Relaxed structures from a DFT study of gaseous GaBr3(C2H4); name: tribromo(ethylene)gallium

They can include metastable forms and fragments. An ion may have rearranged or come apart. Learned potentials proposed many of the starting structures.

The neutral form of GaBr3(C2H4) (3 Br, 2 C, 1 Ga and 4 H atoms, singlet), relaxed in ωB97X-D3(BJ):
10
pbc="F F F"
Ga 1.383 0.116 0.023
Br 2.002 -1.372 -1.589
Br 1.431 2.332 -0.518
Br 1.858 -0.457 2.178
C -1.078 -0.269 -0.664
C -1.13 0.06 0.634
H -1.116 -1.302 -0.988
H -1.021 0.491 -1.437
H -1.212 -0.696 1.406
H -1.117 1.096 0.956

The cation of GaBr3(C2H4) (3 Br, 2 C, 1 Ga and 4 H atoms, charge +1, doublet), relaxed in ωB97X-D3(BJ):
10
pbc="F F F"
Ga 1.17 -0.063 0.184
Br 2.082 -0.037 -1.985
Br 1.861 2.167 -0.115
Br 1.732 -1.431 1.84
C -1.059 -0.599 -0.443
C -1.169 0.393 0.468
H -1.003 -1.641 -0.134
H -1.11 -0.393 -1.508
H -1.196 0.177 1.534
H -1.307 1.426 0.16

The anion of GaBr3(C2H4) (3 Br, 2 C, 1 Ga and 4 H atoms, charge -1, doublet), relaxed in ωB97X-D3(BJ):
10
pbc="F F F"
Ga 0.171 0.549 1.091
Br 1.652 2.288 0.48
Br -1.421 1.449 2.603
Br 1.412 -1.108 2.235
C -0.752 -0.218 -0.522
C 0.237 -0.766 -1.452
H -1.439 -0.972 -0.128
H -1.327 0.612 -0.942
H 0.787 -0.1 -2.107
H 0.68 -1.736 -1.257

The neutral form of GaBr2(C2H4) (2 Br, 2 C, 1 Ga and 4 H atoms, doublet), relaxed in ωB97X-D3(BJ):
9
pbc="F F F"
Ga -0.393 -0.808 0.702
Br 0.449 -0.987 2.803
Br -1.994 -2.247 -0.018
C 0.79 0.126 -0.74
C -0.236 1.031 -0.258
H 0.662 -0.36 -1.701
H 1.806 0.231 -0.375
H 0.031 1.805 0.454
H -1.114 1.211 -0.868

The cation of GaBr2(C2H4) (2 Br, 2 C, 1 Ga and 4 H atoms, charge +1, singlet), relaxed in ωB97X-D3(BJ):
9
pbc="F F F"
Ga -0.473 -0.981 0.853
Br 0.537 -0.788 2.799
Br -1.972 -2.199 -0.203
C 0.782 0.217 -0.79
C -0.165 1.067 -0.327
H 0.602 -0.399 -1.668
H 1.774 0.186 -0.342
H 0.043 1.74 0.502
H -1.129 1.156 -0.824

The anion of GaBr2(C2H4) (2 Br, 2 C, 1 Ga and 4 H atoms, charge -1, singlet), relaxed in ωB97X-D3(BJ):
9
pbc="F F F"
Ga -0.105 -2.312 -0.158
Br 0.498 -1.683 2.239
Br -2.581 -1.761 -0.058
C 1.012 0.888 -0.469
C -0.276 1.055 -0.2
H 1.672 0.415 0.251
H 1.441 1.19 -1.421
H -0.702 0.715 0.737
H -0.959 1.492 -0.922
